Relaxed structures: Fd-3m YNi2(111) on F-43m BP(110)

4 cells of YNi2(111) on 6 of BP(110), with [1-21] along [001]; the film is strained by +4.1% and −4.4% in the plane and +0.5% along its normal. The learned potential PET-MAD placed the film on the substrate, for up to three pairs of terminations. DFT then relaxed up to 6 Å on each side of the interface, with the rest of the substrate held and the rest of the film rigid, and the same atoms of each slab alone.

The interface (84 B, 48 Ni, 84 P and 24 Y atoms), relaxed in r2SCAN+rVV10:
240
Lattice="0 9.0539 0 -9.6031 0 0 0 0 48" pbc="T T F"
P -6.402 1.087 6.879
P -3.201 1.087 6.879
P 0.001 1.087 6.879
P -6.402 5.614 6.879
P -3.201 5.614 6.879
P 0.001 5.614 6.879
B -8.002 2.029 7.35
B -4.801 2.029 7.35
B -1.599 2.029 7.35
B -8.002 6.556 7.35
B -4.801 6.556 7.35
B -1.599 6.556 7.35
B -6.402 0.004 8.597
B -3.201 0.004 8.597
B 0 0.004 8.597
P -8.002 3.427 8.62
P -4.801 3.427 8.62
P -1.6 3.427 8.62
B -6.402 4.531 8.597
B -3.201 4.531 8.597
B 0 4.531 8.597
P -8.002 7.954 8.62
P -4.801 7.954 8.62
P -1.6 7.954 8.62
P -6.401 1.128 10.217
P -3.2 1.128 10.217
P 0.001 1.128 10.217
B -8.002 2.262 10.23
B -4.801 2.262 10.23
B -1.599 2.262 10.23
P -6.401 5.655 10.217
P -3.2 5.655 10.217
P 0.001 5.655 10.217
B -8.002 6.789 10.23
B -4.801 6.789 10.23
B -1.599 6.789 10.23
B -6.402 0 11.824
B -3.201 0 11.824
B 0 0 11.824
P -8.003 3.395 11.824
P -4.802 3.395 11.824
P -1.601 3.395 11.824
B -6.402 4.527 11.824
B -3.201 4.527 11.824
B 0 4.527 11.824
P -8.003 7.922 11.824
P -4.802 7.922 11.824
P -1.601 7.922 11.824
P -6.402 1.132 13.424
P -3.201 1.132 13.424
P 0 1.132 13.424
B -8.003 2.264 13.424
B -4.802 2.264 13.424
B -1.601 2.264 13.424
P -6.402 5.659 13.424
P -3.201 5.659 13.424
P 0 5.659 13.424
B -8.003 6.79 13.424
B -4.802 6.79 13.424
B -1.601 6.79 13.424
B -6.402 0 15.025
B -3.201 0 15.025
B 0 0 15.025
P -8.003 3.395 15.025
P -4.802 3.395 15.025
P -1.601 3.395 15.025
B -6.402 4.527 15.025
B -3.201 4.527 15.025
B 0 4.527 15.025
P -8.003 7.922 15.025
P -4.802 7.922 15.025
P -1.601 7.922 15.025
P -6.402 1.132 16.625
P -3.201 1.132 16.625
P 0 1.132 16.625
B -8.003 2.264 16.625
B -4.802 2.264 16.625
B -1.601 2.264 16.625
P -6.402 5.659 16.625
P -3.201 5.659 16.625
P 0 5.659 16.625
B -8.003 6.79 16.625
B -4.802 6.79 16.625
B -1.601 6.79 16.625
B -6.402 0 18.226
B -3.201 0 18.226
B 0 0 18.226
P -8.003 3.395 18.226
P -4.802 3.395 18.226
P -1.601 3.395 18.226
B -6.402 4.527 18.226
B -3.201 4.527 18.226
B 0 4.527 18.226
P -8.003 7.922 18.226
P -4.802 7.922 18.226
P -1.601 7.922 18.226
P -6.402 1.132 19.826
P -3.201 1.132 19.826
P 0 1.132 19.826
B -8.003 2.264 19.826
B -4.802 2.264 19.826
B -1.601 2.264 19.826
P -6.402 5.659 19.826
P -3.201 5.659 19.826
P 0 5.659 19.826
B -8.003 6.79 19.826
B -4.802 6.79 19.826
B -1.601 6.79 19.826
B -6.402 0 21.427
B -3.201 0 21.427
B 0 0 21.427
P -8.003 3.395 21.427
P -4.802 3.395 21.427
P -1.601 3.395 21.427
B -6.402 4.527 21.427
B -3.201 4.527 21.427
B 0 4.527 21.427
P -8.003 7.922 21.427
P -4.802 7.922 21.427
P -1.601 7.922 21.427
P -6.402 1.134 23.038
P -3.203 1.132 23.035
P 0 1.131 23.023
B -8.004 2.265 23.033
B -4.802 2.268 23.041
B -1.599 2.258 23.01
P -6.402 5.659 23.023
P -3.199 5.659 23.035
P 0 5.661 23.038
B -8.001 6.792 23.033
B -4.803 6.786 23.011
B -1.6 6.795 23.041
B -9.601 0.004 24.617
P -7.993 3.404 24.641
P -1.602 3.389 24.603
B -6.405 4.531 24.617
B -3.188 4.519 24.632
B 0 4.525 24.639
P -8.012 7.931 24.64
P -4.801 7.917 24.603
B -3.214 9.046 24.632
B -6.403 9.053 24.639
P -4.798 3.402 24.66
P -1.604 7.928 24.661
B -1.62 2.183 26.128
B -4.783 6.71 26.128
P -9.585 1.164 26.204
B -7.983 2.272 26.241
P -6.421 5.691 26.204
B -8.023 6.799 26.24
P -6.378 1.139 26.271
P -3.22 1.105 26.26
B -4.801 2.266 26.271
P -3.183 5.632 26.26
P -0.024 5.665 26.271
B -1.601 6.793 26.272
B -9.577 0.008 27.686
P -1.648 3.321 27.68
B -0.129 4.42 27.75
B -6.429 4.535 27.686
P -4.756 7.848 27.68
B -6.275 8.947 27.749
B -3.186 4.437 27.803
B -3.218 8.964 27.803
P -8.044 3.448 27.891
P -4.875 3.405 27.943
P -1.528 7.932 27.943
P -7.962 7.975 27.891
Y -7.193 1.305 29.648
Y -2.015 1.323 29.648
Ni -6.587 4.06 29.609
Ni -1.818 4.383 29.57
Y -8.813 5.833 29.647
Y -4.388 5.849 29.648
Ni -9.421 8.587 29.609
Ni -4.585 8.91 29.57
Ni -3.172 3.488 31.447
Ni -3.232 8.015 31.447
Ni -9.266 1.17 31.499
Ni -4.414 1.243 31.457
Ni -7.986 3.437 31.526
Ni -0.741 3.464 31.493
Ni -6.74 5.697 31.499
Ni -1.99 5.769 31.457
Ni -8.02 7.964 31.525
Ni -5.662 7.99 31.493
Ni -5.532 3.427 31.567
Ni -0.871 7.954 31.567
Y -6.802 1.187 32.906
Y -2.02 1.197 32.906
Y -9.204 5.714 32.906
Y -4.383 5.724 32.906
Ni -9.2 2.632 33.526
Ni -4.369 2.643 33.535
Ni -6.808 7.159 33.526
Ni -2.035 7.17 33.536
Y -6.787 4.126 34.002
Y -1.995 4.13 33.98
Y -9.219 8.653 34.002
Y -4.408 8.657 33.981
Ni -8.002 1.867 35.55
Ni -3.2 1.867 35.55
Ni -5.601 6.394 35.55
Ni -0.799 6.394 35.55
Ni -5.603 1.862 35.554
Ni -0.801 1.862 35.554
Ni -9.203 4.127 35.551
Ni -4.401 4.127 35.551
Ni -8.004 6.389 35.554
Ni -3.202 6.389 35.554
Ni -6.802 8.654 35.551
Ni -2.001 8.654 35.551
Y -6.802 4.142 37.079
Y -2.001 4.142 37.079
Y -9.203 8.669 37.079
Y -4.402 8.669 37.079
Ni -6.803 1.08 37.593
Ni -2.001 1.08 37.593
Ni -9.203 5.607 37.593
Ni -4.402 5.607 37.593
Y -9.201 2.558 38.093
Y -4.399 2.558 38.093
Y -6.8 7.085 38.093
Y -1.998 7.085 38.093
Ni -8.011 0.286 39.629
Ni -5.597 0.29 39.628
Ni -3.209 0.286 39.629
Ni -0.796 0.29 39.628
Ni -6.801 2.535 39.625
Ni -1.999 2.535 39.625
Ni -7.998 4.817 39.628
Ni -5.61 4.813 39.629
Ni -3.197 4.817 39.628
Ni -0.809 4.813 39.629
Ni -9.202 7.061 39.625
Ni -4.4 7.061 39.625
Y -9.193 2.611 41.147
Y -4.391 2.611 41.147
Y -6.792 7.138 41.147
Y -1.99 7.138 41.147

The strained slab of Fd-3m YNi2(111) alone (48 Ni and 24 Y atoms), relaxed in r2SCAN+rVV10:
72
Lattice="0 9.0539 0 -9.6031 0 0 0 0 25.6" pbc="T T F"
Y -6.802 1.285 7.108
Y -1.999 1.283 7.108
Ni -6.805 4.279 7.072
Ni -2.002 4.277 7.072
Y -9.205 5.812 7.108
Y -4.401 5.808 7.11
Ni -9.204 8.805 7.071
Ni -4.403 8.804 7.072
Ni -9.203 1.239 8.874
Ni -4.403 1.238 8.874
Ni -8.013 3.453 8.888
Ni -5.594 3.452 8.887
Ni -3.211 3.45 8.887
Ni -0.793 3.452 8.888
Ni -6.804 5.766 8.875
Ni -2.001 5.765 8.875
Ni -7.995 7.98 8.887
Ni -5.612 7.978 8.888
Ni -3.193 7.978 8.888
Ni -0.811 7.979 8.886
Y -6.803 1.197 10.33
Y -2.002 1.196 10.33
Y -9.205 5.724 10.33
Y -4.402 5.723 10.332
Ni -9.205 2.674 10.917
Ni -4.403 2.674 10.917
Ni -6.804 7.201 10.917
Ni -2.002 7.201 10.917
Y -6.803 4.141 11.397
Y -2.002 4.141 11.397
Y -9.204 8.668 11.397
Y -4.403 8.668 11.397
Ni -8.003 1.896 12.943
Ni -5.604 1.891 12.947
Ni -3.201 1.896 12.943
Ni -0.803 1.891 12.947
Ni -9.204 4.157 12.945
Ni -4.403 4.157 12.945
Ni -8.005 6.418 12.947
Ni -5.602 6.423 12.943
Ni -3.204 6.418 12.947
Ni -0.8 6.423 12.943
Ni -6.803 8.684 12.945
Ni -2.002 8.684 12.945
Y -6.804 4.171 14.472
Y -2.002 4.171 14.472
Y -9.205 8.698 14.472
Y -4.403 8.698 14.472
Ni -6.804 1.11 14.987
Ni -2.002 1.11 14.987
Ni -9.205 5.637 14.987
Ni -4.403 5.637 14.987
Y -9.202 2.588 15.486
Y -4.401 2.588 15.486
Y -6.801 7.115 15.486
Y -2 7.115 15.486
Ni -8.012 0.316 17.023
Ni -5.599 0.32 17.022
Ni -3.211 0.316 17.023
Ni -0.797 0.32 17.022
Ni -6.802 2.564 17.019
Ni -2.001 2.564 17.019
Ni -8 4.847 17.022
Ni -5.612 4.842 17.023
Ni -3.198 4.847 17.022
Ni -0.81 4.842 17.023
Ni -9.203 7.091 17.019
Ni -4.402 7.091 17.019
Y -9.194 2.64 18.541
Y -4.393 2.64 18.541
Y -6.793 7.167 18.541
Y -1.992 7.167 18.541

The interface (84 B, 48 Ni, 84 P and 24 Y atoms), relaxed in r2SCAN+rVV10:
240
Lattice="0 9.0539 0 -9.6031 0 0 0 0 46.08" pbc="T T F"
P -6.402 1.087 6.506
P -3.201 1.087 6.506
P 0.001 1.087 6.506
P -6.402 5.614 6.506
P -3.201 5.614 6.506
P 0.001 5.614 6.506
B -8.002 2.029 6.977
B -4.801 2.029 6.977
B -1.599 2.029 6.977
B -8.002 6.556 6.977
B -4.801 6.556 6.977
B -1.599 6.556 6.977
B -6.402 0.004 8.225
B -3.201 0.004 8.225
B 0 0.004 8.225
P -8.002 3.427 8.247
P -4.801 3.427 8.247
P -1.6 3.427 8.247
B -6.402 4.531 8.225
B -3.201 4.531 8.225
B 0 4.531 8.225
P -8.002 7.954 8.247
P -4.801 7.954 8.247
P -1.6 7.954 8.247
P -6.401 1.128 9.845
P -3.2 1.128 9.845
P 0.001 1.128 9.845
P -6.401 5.655 9.845
P -3.2 5.655 9.845
P 0.001 5.655 9.845
B -8.002 2.262 9.858
B -4.801 2.262 9.858
B -1.599 2.262 9.858
B -8.002 6.789 9.858
B -4.801 6.789 9.858
B -1.599 6.789 9.858
B -6.402 0 11.451
B -3.201 0 11.451
B 0 0 11.451
P -8.003 3.395 11.451
P -4.802 3.395 11.451
P -1.601 3.395 11.451
B -6.402 4.527 11.451
B -3.201 4.527 11.451
B 0 4.527 11.451
P -8.003 7.922 11.451
P -4.802 7.922 11.451
P -1.601 7.922 11.451
P -6.402 1.132 13.052
P -3.201 1.132 13.052
P 0 1.132 13.052
B -8.003 2.264 13.052
B -4.802 2.264 13.052
B -1.601 2.264 13.052
P -6.402 5.659 13.052
P -3.201 5.659 13.052
P 0 5.659 13.052
B -8.003 6.79 13.052
B -4.802 6.79 13.052
B -1.601 6.79 13.052
B -6.402 0 14.652
B -3.201 0 14.652
B 0 0 14.652
P -8.003 3.395 14.652
P -4.802 3.395 14.652
P -1.601 3.395 14.652
B -6.402 4.527 14.652
B -3.201 4.527 14.652
B 0 4.527 14.652
P -8.003 7.922 14.652
P -4.802 7.922 14.652
P -1.601 7.922 14.652
P -6.402 1.132 16.253
P -3.201 1.132 16.253
P 0 1.132 16.253
B -8.003 2.264 16.253
B -4.802 2.264 16.253
B -1.601 2.264 16.253
P -6.402 5.659 16.253
P -3.201 5.659 16.253
P 0 5.659 16.253
B -8.003 6.79 16.253
B -4.802 6.79 16.253
B -1.601 6.79 16.253
B -6.402 0 17.853
B -3.201 0 17.853
B 0 0 17.853
P -8.003 3.395 17.853
P -4.802 3.395 17.853
P -1.601 3.395 17.853
B -6.402 4.527 17.853
B -3.201 4.527 17.853
B 0 4.527 17.853
P -8.003 7.922 17.853
P -4.802 7.922 17.853
P -1.601 7.922 17.853
P -6.402 1.132 19.454
P -3.201 1.132 19.454
P 0 1.132 19.454
B -8.003 2.264 19.454
B -4.802 2.264 19.454
B -1.601 2.264 19.454
P -6.402 5.659 19.454
P -3.201 5.659 19.454
P 0 5.659 19.454
B -8.003 6.79 19.454
B -4.802 6.79 19.454
B -1.601 6.79 19.454
B -6.402 0 21.055
B -3.201 0 21.055
B 0 0 21.055
P -8.003 3.395 21.055
P -4.802 3.395 21.055
P -1.601 3.395 21.055
B -6.402 4.527 21.055
B -3.201 4.527 21.055
B 0 4.527 21.055
P -8.003 7.922 21.055
P -4.802 7.922 21.055
P -1.601 7.922 21.055
B -4.803 2.263 22.649
B -1.6 2.26 22.648
B -8.002 6.79 22.649
B -1.601 6.787 22.648
P -6.399 1.13 22.665
P -3.204 1.13 22.654
P 0 1.128 22.665
B -8.002 2.259 22.656
P -9.601 5.657 22.654
P -6.406 5.657 22.664
P -3.202 5.655 22.665
B -4.803 6.786 22.657
P -4.812 3.394 24.247
P -1.599 3.392 24.244
P -7.994 7.921 24.247
P -1.603 7.918 24.245
P -8.004 3.384 24.265
B -6.408 4.519 24.268
B -3.203 4.516 24.272
B -0.001 4.521 24.25
P -4.801 7.91 24.266
B -6.398 9.045 24.269
B -3.202 9.049 24.25
B 0 9.042 24.271
P -3.213 1.157 25.841
B -8.006 2.215 25.848
B -4.818 2.253 25.817
B -1.591 2.257 25.826
P -9.593 5.683 25.842
B -4.8 6.742 25.85
B -7.988 6.779 25.817
B -1.612 6.783 25.827
P -6.404 1.107 25.9
P -0.013 1.117 25.894
P -6.402 5.635 25.9
P -3.191 5.644 25.895
B -3.265 0.015 27.379
P -4.757 3.336 27.448
P -8.028 3.434 27.413
P -1.513 3.481 27.37
B -9.54 4.541 27.381
P -8.052 7.861 27.449
P -4.778 7.964 27.415
P -1.69 8.009 27.37
B -6.431 4.452 27.486
B -3.139 4.521 27.517
B -6.378 8.979 27.486
B -0.065 9.048 27.515
Y -7.86 1.273 28.995
Y -4.957 5.805 28.996
Y -2.791 1.867 29.055
Y -0.429 6.385 29.058
Ni -5.359 0.146 29.402
Ni -7.465 4.675 29.396
Ni -0.475 0.216 29.63
Ni -2.74 4.745 29.633
Y -0.274 3.38 29.917
Y -2.94 7.913 29.913
Y -5.454 2.978 30.155
Y -7.371 7.502 30.159
Ni -4.045 0.911 31.541
Ni -8.777 5.437 31.542
Ni -6.447 0.842 31.611
Ni -8.846 0.903 31.611
Ni -1.65 0.928 31.585
Ni -7.665 3.157 31.607
Ni -2.836 3.2 31.564
Ni -6.375 5.368 31.61
Ni -3.976 5.43 31.611
Ni -1.568 5.454 31.588
Ni -5.156 7.684 31.605
Ni -0.383 7.726 31.565
Y -0.443 3.16 33.071
Y -2.777 7.688 33.069
Y -5.19 3.166 33.187
Y -7.631 7.693 33.188
Ni -7.61 1.69 33.637
Ni -2.83 1.702 33.639
Ni -5.213 6.217 33.636
Ni -0.389 6.229 33.639
Y -5.194 0.206 34.149
Y -7.627 4.733 34.149
Y -0.426 0.248 34.156
Y -2.793 4.776 34.157
Ni -7.611 0.232 35.679
Ni -2.809 0.232 35.679
Ni -8.804 2.477 35.685
Ni -6.42 2.475 35.685
Ni -4.002 2.477 35.685
Ni -1.618 2.475 35.685
Ni -5.21 4.759 35.679
Ni -0.408 4.759 35.679
Ni -8.821 7.002 35.685
Ni -6.403 7.004 35.685
Ni -4.019 7.002 35.685
Ni -1.602 7.004 35.685
Y -5.21 0.232 37.223
Y -0.408 0.232 37.223
Y -7.611 4.759 37.223
Y -2.809 4.759 37.223
Ni -5.21 3.261 37.671
Ni -0.409 3.261 37.671
Ni -7.611 7.788 37.671
Ni -2.81 7.788 37.671
Y -7.611 1.805 38.552
Y -2.81 1.805 38.552
Y -5.211 6.332 38.552
Y -0.409 6.332 38.552
Ni -5.212 1.781 39.633
Ni -0.41 1.781 39.633
Ni -8.811 4.07 39.611
Ni -6.413 4.069 39.609
Ni -4.009 4.07 39.611
Ni -1.611 4.069 39.609
Ni -7.613 6.308 39.633
Ni -2.811 6.308 39.633
Ni -8.813 8.596 39.609
Ni -6.41 8.597 39.611
Ni -4.012 8.596 39.609
Ni -1.609 8.597 39.611

The strained slab of Fd-3m YNi2(111) alone (48 Ni and 24 Y atoms), relaxed in r2SCAN+rVV10:
72
Lattice="0 9.0539 0 -9.6031 0 0 0 0 24" pbc="T T F"
Y -7.613 1.506 6.543
Y -2.812 1.506 6.543
Y -5.212 6.032 6.543
Y -0.411 6.032 6.543
Ni -5.213 0.121 7.351
Ni -0.411 0.121 7.351
Ni -7.614 4.648 7.351
Ni -2.812 4.648 7.351
Y -5.213 3.145 7.864
Y -0.411 3.145 7.864
Y -7.613 7.672 7.864
Y -2.812 7.672 7.864
Ni -8.797 0.905 9.31
Ni -6.431 0.905 9.31
Ni -3.996 0.905 9.31
Ni -1.629 0.905 9.31
Ni -7.614 3.111 9.317
Ni -2.812 3.111 9.317
Ni -8.832 5.432 9.31
Ni -6.397 5.432 9.31
Ni -4.03 5.432 9.31
Ni -1.595 5.432 9.31
Ni -5.213 7.637 9.317
Ni -0.412 7.637 9.317
Y -5.214 3.139 10.91
Y -0.412 3.139 10.91
Y -7.614 7.666 10.91
Y -2.813 7.666 10.91
Ni -7.614 1.663 11.398
Ni -2.813 1.663 11.398
Ni -5.214 6.189 11.398
Ni -0.412 6.189 11.398
Y -5.213 0.2 11.876
Y -0.412 0.2 11.876
Y -7.614 4.727 11.876
Y -2.813 4.727 11.876
Ni -7.613 0.204 13.431
Ni -2.812 0.204 13.431
Ni -8.807 2.448 13.437
Ni -6.423 2.447 13.437
Ni -4.005 2.448 13.437
Ni -1.621 2.447 13.437
Ni -5.212 4.731 13.431
Ni -0.411 4.731 13.431
Ni -8.823 6.973 13.437
Ni -6.406 6.975 13.437
Ni -4.022 6.973 13.437
Ni -1.604 6.975 13.437
Y -5.213 0.203 14.976
Y -0.411 0.203 14.976
Y -7.613 4.73 14.976
Y -2.812 4.73 14.976
Ni -5.213 3.232 15.422
Ni -0.412 3.232 15.422
Ni -7.614 7.759 15.422
Ni -2.812 7.759 15.422
Y -7.614 1.776 16.304
Y -2.813 1.776 16.304
Y -5.213 6.303 16.304
Y -0.412 6.303 16.304
Ni -5.214 1.752 17.385
Ni -0.413 1.752 17.385
Ni -8.813 4.042 17.363
Ni -6.415 4.04 17.361
Ni -4.012 4.042 17.363
Ni -1.614 4.04 17.361
Ni -7.615 6.279 17.385
Ni -2.814 6.279 17.385
Ni -8.816 8.567 17.361
Ni -6.413 8.568 17.363
Ni -4.014 8.567 17.361
Ni -1.611 8.568 17.363

The interface (84 B, 48 Ni, 84 P and 24 Y atoms), relaxed in r2SCAN+rVV10:
240
Lattice="0 9.0539 0 -9.6031 0 0 0 0 48" pbc="T T F"
P -6.402 1.087 6.816
P -3.201 1.087 6.816
P 0.001 1.087 6.816
P -6.402 5.614 6.816
P -3.201 5.614 6.816
P 0.001 5.614 6.816
B -8.002 2.029 7.287
B -4.801 2.029 7.287
B -1.599 2.029 7.287
B -8.002 6.556 7.287
B -4.801 6.556 7.287
B -1.599 6.556 7.287
B -6.402 0.004 8.534
B -3.201 0.004 8.534
B 0 0.004 8.534
B -6.402 4.531 8.534
B -3.201 4.531 8.534
B 0 4.531 8.534
P -8.002 3.427 8.557
P -4.801 3.427 8.557
P -1.6 3.427 8.557
P -8.002 7.954 8.557
P -4.801 7.954 8.557
P -1.6 7.954 8.557
P -6.401 1.128 10.155
P -3.2 1.128 10.155
P 0.001 1.128 10.155
B -8.002 2.262 10.167
B -4.801 2.262 10.167
B -1.599 2.262 10.167
P -6.401 5.655 10.155
P -3.2 5.655 10.155
P 0.001 5.655 10.155
B -8.002 6.789 10.167
B -4.801 6.789 10.167
B -1.599 6.789 10.167
B -6.402 0 11.761
B -3.201 0 11.761
B 0 0 11.761
P -8.003 3.395 11.761
P -4.802 3.395 11.761
P -1.601 3.395 11.761
B -6.402 4.527 11.761
B -3.201 4.527 11.761
B 0 4.527 11.761
P -8.003 7.922 11.761
P -4.802 7.922 11.761
P -1.601 7.922 11.761
P -6.402 1.132 13.361
P -3.201 1.132 13.361
P 0 1.132 13.361
B -8.003 2.264 13.361
B -4.802 2.264 13.361
B -1.601 2.264 13.361
P -6.402 5.659 13.361
P -3.201 5.659 13.361
P 0 5.659 13.361
B -8.003 6.79 13.361
B -4.802 6.79 13.361
B -1.601 6.79 13.361
B -6.402 0 14.962
B -3.201 0 14.962
B 0 0 14.962
P -8.003 3.395 14.962
P -4.802 3.395 14.962
P -1.601 3.395 14.962
B -6.402 4.527 14.962
B -3.201 4.527 14.962
B 0 4.527 14.962
P -8.003 7.922 14.962
P -4.802 7.922 14.962
P -1.601 7.922 14.962
P -6.402 1.132 16.562
P -3.201 1.132 16.562
P 0 1.132 16.562
B -8.003 2.264 16.562
B -4.802 2.264 16.562
B -1.601 2.264 16.562
P -6.402 5.659 16.562
P -3.201 5.659 16.562
P 0 5.659 16.562
B -8.003 6.79 16.562
B -4.802 6.79 16.562
B -1.601 6.79 16.562
B -6.402 0 18.163
B -3.201 0 18.163
B 0 0 18.163
P -8.003 3.395 18.163
P -4.802 3.395 18.163
P -1.601 3.395 18.163
B -6.402 4.527 18.163
B -3.201 4.527 18.163
B 0 4.527 18.163
P -8.003 7.922 18.163
P -4.802 7.922 18.163
P -1.601 7.922 18.163
P -6.402 1.132 19.763
P -3.201 1.132 19.763
P 0 1.132 19.763
B -8.003 2.264 19.763
B -4.802 2.264 19.763
B -1.601 2.264 19.763
P -6.402 5.659 19.763
P -3.201 5.659 19.763
P 0 5.659 19.763
B -8.003 6.79 19.763
B -4.802 6.79 19.763
B -1.601 6.79 19.763
B -6.402 0 21.364
B -3.201 0 21.364
B 0 0 21.364
P -8.003 3.395 21.364
P -4.802 3.395 21.364
P -1.601 3.395 21.364
B -6.402 4.527 21.364
B -3.201 4.527 21.364
B 0 4.527 21.364
P -8.003 7.922 21.364
P -4.802 7.922 21.364
P -1.601 7.922 21.364
P -6.403 1.132 22.974
P -3.201 1.131 22.965
P 0.001 1.13 22.964
B -8.005 2.264 22.966
B -4.801 2.264 22.968
B -1.6 2.262 22.962
P -6.403 5.658 22.963
P -3.201 5.659 22.969
P -0.001 5.659 22.976
B -8.002 6.789 22.966
B -4.803 6.788 22.964
B -1.602 6.79 22.968
B -6.405 4.518 24.55
P -8.006 3.394 24.578
P -4.802 3.397 24.58
P -1.605 3.392 24.572
B -3.2 4.525 24.564
B -0.003 4.524 24.579
P -8.005 7.914 24.582
P -4.798 7.915 24.575
P -1.602 7.918 24.584
B -6.402 9.043 24.573
B -3.203 9.048 24.555
B 0.001 9.042 24.551
B -1.61 2.225 26.135
B -4.798 6.753 26.15
P -9.6 1.121 26.164
P -3.219 1.116 26.175
P -6.401 1.154 26.191
B -8.007 2.25 26.166
B -4.801 2.262 26.171
P -6.405 5.641 26.171
P -3.187 5.644 26.201
P -0.006 5.659 26.219
B -8.001 6.764 26.172
B -1.598 6.784 26.181
B -6.397 4.422 27.648
B -6.399 8.886 27.582
B -0.008 8.96 27.642
B -3.199 4.422 27.692
B -0.012 4.395 27.686
B -3.208 8.961 27.663
P -1.614 3.314 27.811
P -7.985 3.395 27.832
P -8.027 7.927 27.846
P -4.8 7.864 27.84
P -4.803 3.411 27.857
P -1.606 7.964 27.861
Y -4.389 1.193 29.544
Y -9.493 1.741 29.505
Y -1.744 5.667 29.485
Y -6.528 6.217 29.515
Ni -6.751 1.493 31.31
Ni -7.942 3.776 31.321
Ni -5.534 3.783 31.343
Ni -9.13 6.02 31.323
Ni -7.941 8.3 31.312
Ni -1.995 1.486 31.384
Ni -3.144 3.75 31.376
Ni -0.733 3.734 31.403
Ni -4.281 6.015 31.354
Ni -5.547 8.266 31.369
Ni -3.135 8.283 31.391
Ni -0.75 8.31 31.351
Y -9.131 1.485 32.723
Y -6.74 6.018 32.726
Y -1.921 6.038 32.734
Y -4.37 1.508 32.752
Ni -6.748 2.965 33.308
Ni -1.948 2.961 33.347
Ni -9.137 7.493 33.309
Ni -4.344 7.482 33.338
Y -9.127 4.438 33.832
Y -4.338 4.452 33.832
Y -6.753 8.96 33.824
Y -1.941 8.973 33.843
Ni -7.943 2.182 35.363
Ni -5.54 2.187 35.359
Ni -3.141 2.182 35.363
Ni -0.738 2.187 35.359
Ni -6.741 4.447 35.36
Ni -1.94 4.447 35.36
Ni -7.941 6.714 35.359
Ni -5.542 6.709 35.363
Ni -3.139 6.714 35.359
Ni -0.741 6.709 35.363
Ni -9.142 8.974 35.36
Ni -4.34 8.974 35.36
Y -9.143 4.453 36.913
Y -4.342 4.453 36.913
Y -6.742 8.98 36.913
Y -1.941 8.98 36.913
Ni -9.144 1.404 37.38
Ni -4.342 1.404 37.38
Ni -6.743 5.931 37.38
Ni -1.941 5.931 37.38
Y -6.743 2.871 37.968
Y -1.941 2.871 37.968
Y -9.143 7.398 37.968
Y -4.342 7.398 37.968
Ni -7.958 0.62 39.415
Ni -5.53 0.621 39.415
Ni -3.156 0.62 39.415
Ni -0.728 0.621 39.415
Ni -9.144 2.845 39.43
Ni -4.342 2.845 39.43
Ni -7.93 5.148 39.415
Ni -5.557 5.146 39.415
Ni -3.129 5.148 39.415
Ni -0.756 5.146 39.415
Ni -6.743 7.372 39.43
Ni -1.941 7.372 39.43
Y -6.741 2.817 41.174
Y -1.939 2.817 41.174
Ni -9.141 4.356 41.247
Ni -4.339 4.356 41.247
Y -9.142 7.344 41.174
Y -4.34 7.344 41.174
Ni -6.74 8.883 41.247
Ni -1.939 8.883 41.247

The strained slab of Fd-3m YNi2(111) alone (48 Ni and 24 Y atoms), relaxed in r2SCAN+rVV10:
72
Lattice="0 9.0539 0 -9.6031 0 0 0 0 25.6" pbc="T T F"
Y -9.152 1.107 7.042
Y -4.338 1.115 7.044
Y -6.739 6.414 7.025
Y -1.945 6.405 7.026
Ni -6.746 1.492 8.604
Ni -1.945 1.492 8.605
Ni -7.955 3.78 8.614
Ni -5.535 3.778 8.615
Ni -3.154 3.778 8.613
Ni -0.735 3.779 8.614
Ni -9.146 6.046 8.576
Ni -4.345 6.046 8.576
Ni -7.945 8.299 8.635
Ni -5.548 8.3 8.634
Ni -3.143 8.298 8.635
Ni -0.748 8.298 8.635
Y -9.146 1.547 10.106
Y -4.347 1.543 10.109
Y -6.745 6.001 10.089
Y -1.945 6.002 10.091
Ni -6.747 2.984 10.616
Ni -1.946 2.984 10.616
Ni -9.148 7.494 10.643
Ni -4.346 7.495 10.643
Y -6.748 8.972 11.146
Y -1.943 8.973 11.145
Y -9.146 4.457 11.154
Y -4.345 4.455 11.154
Ni -7.948 2.194 12.678
Ni -5.545 2.199 12.675
Ni -3.146 2.194 12.678
Ni -0.743 2.199 12.675
Ni -6.746 4.459 12.676
Ni -1.945 4.459 12.676
Ni -7.946 6.726 12.675
Ni -5.547 6.721 12.678
Ni -3.144 6.726 12.675
Ni -0.746 6.721 12.678
Ni -9.147 8.986 12.676
Ni -4.346 8.986 12.676
Y -9.148 4.465 14.228
Y -4.347 4.465 14.228
Y -6.747 8.992 14.228
Y -1.946 8.992 14.228
Ni -9.149 1.416 14.696
Ni -4.347 1.416 14.696
Ni -6.748 5.943 14.696
Ni -1.946 5.943 14.696
Y -6.748 2.882 15.284
Y -1.946 2.882 15.284
Y -9.149 7.409 15.284
Y -4.347 7.409 15.284
Ni -7.963 0.631 16.731
Ni -5.535 0.632 16.731
Ni -3.162 0.631 16.731
Ni -0.733 0.632 16.731
Ni -9.149 2.857 16.745
Ni -4.347 2.857 16.745
Ni -7.936 5.159 16.731
Ni -5.562 5.158 16.731
Ni -3.134 5.159 16.731
Ni -0.761 5.158 16.731
Ni -6.748 7.384 16.745
Ni -1.946 7.384 16.745
Y -6.746 2.829 18.49
Y -1.944 2.829 18.49
Y -9.147 7.356 18.49
Y -4.345 7.356 18.49
Ni -9.146 4.368 18.563
Ni -4.345 4.368 18.563
Ni -6.745 8.895 18.563
Ni -1.944 8.895 18.563
